Relaxed structures: Fm-3m Li2Se(111) on P-3m1 Ge2As2Te5(0001)

1 cell of Li2Se(111) on 1 of Ge2As2Te5(0001), with [1-10] along [11-20]; the film is strained by −2.4% and −2.4% in the plane and +1.0% along its normal. The learned potential PET-MAD placed the film on the substrate, for up to three pairs of terminations. DFT then relaxed up to 6 Å on each side of the interface, with the rest of the substrate held and the rest of the film rigid, and the same atoms of each slab alone.

The interface (4 As, 4 Ge, 12 Li, 6 Se and 10 Te atoms), relaxed in r2SCAN+rVV10:
36
Lattice="4.111 0 0 -2.0555 3.5602 0 0 0 67.2" pbc="T T F"
Te 2.057 1.187 7.562
As 0.001 0.002 9.126
Te 0.004 2.375 10.952
Ge 2.055 1.187 12.65
Te 0 0 14.424
Ge 0 2.373 16.198
Te 2.055 1.187 17.899
As 0 0 19.765
Te 0 2.373 21.299
Te 2.055 1.187 24.434
As 0 0 25.968
Te 0 2.373 27.834
Ge 2.055 1.187 29.535
Te 0 0 31.309
Ge 0 2.373 33.083
Te 2.089 1.164 34.797
As 3.971 0.076 36.648
Te 0.015 2.36 38.203
Li 1.444 1.488 40.782
Se 3.504 0.299 41.581
Li -0.607 2.671 42.489
Li 3.504 0.293 44.178
Se -0.607 2.666 45.075
Li 1.448 1.479 45.955
Li -0.607 2.665 47.663
Se 1.448 1.478 48.545
Li 3.504 0.292 49.428
Li 1.448 1.479 51.135
Se 3.504 0.292 52.017
Li -0.607 2.665 52.9
Li 3.504 0.292 54.608
Se -0.609 2.664 55.47
Li 1.448 1.477 56.362
Li -0.603 2.669 58.043
Se 1.45 1.478 58.964
Li 3.506 0.293 59.688

The strained slab of Fm-3m Li2Se(111) alone (12 Li and 6 Se atoms), relaxed in r2SCAN+rVV10:
18
Lattice="4.111 0 0 -2.0555 3.5602 0 0 0 32" pbc="T T F"
Li 1.452 1.456 6.601
Se 3.507 0.27 7.315
Li -0.602 2.644 8.235
Li 3.506 0.267 9.912
Se -0.604 2.644 10.803
Li 1.452 1.46 11.667
Li -0.603 2.647 13.374
Se 1.452 1.46 14.256
Li 3.508 0.273 15.139
Li 1.452 1.46 16.846
Se 3.508 0.273 17.729
Li -0.603 2.647 18.611
Li 3.508 0.273 20.319
Se -0.605 2.646 21.181
Li 1.452 1.458 22.073
Li -0.599 2.651 23.754
Se 1.454 1.46 24.676
Li 3.51 0.274 25.399
